Relaxed structures: Fm-3m Pt(100) on Pnma Sb2S3(100)

6 cells of Pt(100) on 1 of Sb2S3(100), with [001] along [010]; the film is strained by −2.5% and −5.0% in the plane and +5.2% along its normal. The learned potential PET-MAD placed the film on the substrate, for up to three pairs of terminations. DFT then relaxed up to 6 Å on each side of the interface, with the rest of the substrate held and the rest of the film rigid, and the same atoms of each slab alone.

The interface (Pt36S24Sb16), relaxed in r2SCAN+rVV10:
76
Lattice="3.8389 0 0 0 11.2201 0 0 0 48" pbc="T T F"
S 0.951 2.081 7
Sb 2.872 0.428 7.689
S 2.871 4.945 7.74
S 0.956 9.772 8.816
Sb 0.952 3.829 8.928
Sb 2.875 7.598 9.677
S 2.874 1.307 9.96
S 0.954 6.249 10.711
Sb 0.949 10.801 11.052
S 2.873 9.023 11.728
S 0.96 3.47 12.73
Sb 2.879 5.224 13.383
S 2.879 0.681 13.654
S 0.96 6.979 14.503
Sb 0.96 1.948 14.748
Sb 2.879 9.272 15.403
S 2.879 4.241 15.648
S 0.96 10.539 16.497
Sb 0.96 5.997 16.768
S 2.879 7.751 17.421
S 0.96 2.14 18.452
Sb 2.879 0.387 19.104
S 2.879 4.929 19.376
S 0.96 9.851 20.224
Sb 0.96 3.662 20.469
Sb 2.879 7.558 21.125
S 2.879 1.369 21.37
S 0.96 6.291 22.218
Sb 0.96 10.834 22.49
S 2.879 9.08 23.142
S 0.969 3.57 24.1
Sb 2.992 5.473 24.877
S 2.944 0.542 25.141
Sb 1.027 1.993 25.941
S 0.966 6.969 26.009
S 2.921 4.229 27.102
Sb 1.712 10.186 28.198
Sb 1.12 5.748 28.3
S 2.638 7.824 28.796
S 0.448 1.876 29.206
Pt 3.583 10.978 29.801
Pt 3.688 6.938 30.667
Pt 1.749 9.05 30.663
Pt 3.602 3.271 30.819
Pt 1.727 5.052 30.761
Pt 1.774 1.298 30.98
Pt 3.635 8.858 32.73
Pt 3.623 5.114 32.811
Pt 1.708 7.005 32.762
Pt 1.703 10.65 32.821
Pt 3.623 1.293 32.901
Pt 1.709 3.23 32.934
Pt 1.695 8.813 34.845
Pt 1.705 1.323 34.902
Pt 3.622 3.234 34.93
Pt 1.699 5.127 34.885
Pt 3.618 6.982 34.859
Pt 3.619 10.657 34.905
Pt 3.616 1.347 36.961
Pt 1.697 3.217 36.961
Pt 3.616 5.087 36.961
Pt 1.697 6.957 36.961
Pt 3.616 8.827 36.961
Pt 1.697 10.697 36.961
Pt 1.693 1.346 39.025
Pt 3.613 3.216 39.025
Pt 1.693 5.086 39.025
Pt 3.613 6.956 39.025
Pt 1.693 8.826 39.025
Pt 3.613 10.696 39.025
Pt 3.61 1.346 41.044
Pt 1.69 3.216 41.044
Pt 3.61 5.086 41.044
Pt 1.69 6.956 41.044
Pt 3.61 8.826 41.044
Pt 1.69 10.696 41.044

The strained slab of Fm-3m Pt(100) alone (Pt36), relaxed in r2SCAN+rVV10:
36
Lattice="3.8389 0 0 0 11.2201 0 0 0 24" pbc="T T F"
Pt 1.727 1.346 6.873
Pt 3.647 3.216 6.874
Pt 1.727 5.086 6.873
Pt 3.647 6.956 6.874
Pt 1.728 8.826 6.873
Pt 3.647 10.696 6.874
Pt 3.648 1.346 8.896
Pt 1.729 3.216 8.896
Pt 3.648 5.086 8.896
Pt 1.729 6.956 8.896
Pt 3.648 8.826 8.896
Pt 1.729 10.696 8.896
Pt 1.732 1.346 10.949
Pt 3.651 3.216 10.949
Pt 1.732 5.086 10.949
Pt 3.651 6.956 10.949
Pt 1.732 8.826 10.949
Pt 3.651 10.696 10.949
Pt 3.653 1.345 13.026
Pt 1.734 3.216 13.026
Pt 3.653 5.085 13.026
Pt 1.734 6.955 13.026
Pt 3.653 8.825 13.026
Pt 1.734 10.695 13.026
Pt 1.731 1.345 15.09
Pt 3.65 3.215 15.09
Pt 1.731 5.085 15.09
Pt 3.65 6.955 15.09
Pt 1.731 8.825 15.09
Pt 3.65 10.695 15.09
Pt 3.647 1.344 17.109
Pt 1.728 3.215 17.109
Pt 3.647 5.085 17.109
Pt 1.728 6.955 17.109
Pt 3.647 8.825 17.109
Pt 1.728 10.694 17.109
